Relaxed crystal structures

Bi8Se3 (R-3m), relaxed in optB86b-vdW:
{"group": "R-3m", "cell": {"a": 4.394, "c": 63.686}, "sites": [["Bi", "6c", 0, 0, 0.0868], ["Bi", "6c", 0, 0, 0.18], ["Bi", "6c", 0, 0, 0.3612], ["Bi", "6c", 0, 0, 0.4469], ["Se", "3a", 0, 0, 0], ["Se", "6c", 0, 0, 0.2822]]}

InSe (P63/mmc), relaxed in optB86b-vdW:
{"group": "P6_3/mmc", "cell": {"a": 4.042, "c": 16.898}, "sites": [["In", "4f", "1/3", "2/3", 0.1672], ["Se", "4f", "1/3", "2/3", 0.5907]]}
